Relaxed point defects in RuAl6 (Cmcm)

Each is one defect in a periodic cell, named by the atoms that it adds and removes. Nearby atoms may have rearranged, and its site needn't be the most stable one. Unless it was free, the lattice is the bulk crystal's, which may come from another functional.

One interstitial H atom (Al12HRu2), relaxed in r2SCAN with the lattice free:
15
Lattice="3.7133 -3.2833 -0.0102 7.4274 0.0009 0.0097 0.0113 0.0414 8.9833" pbc="T T T"
Al 9.925 -3.242 0.008
Al 1.453 0 0.015
Al 3.849 -0.941 0.848
Ru 3.826 -3.026 2.244
Al 6.202 -1.953 2.21
Al 8.871 -1.953 2.203
Al 3.854 -0.879 3.559
Al 9.919 -3.108 4.526
H 5.905 -1.726 4.467
Al 1.428 -0.139 4.464
Al 7.472 -2.348 5.441
Al 2.494 -1.258 6.759
Ru 7.551 -0.174 6.75
Al 5.153 -1.232 6.87
Al 7.542 -2.259 8.144
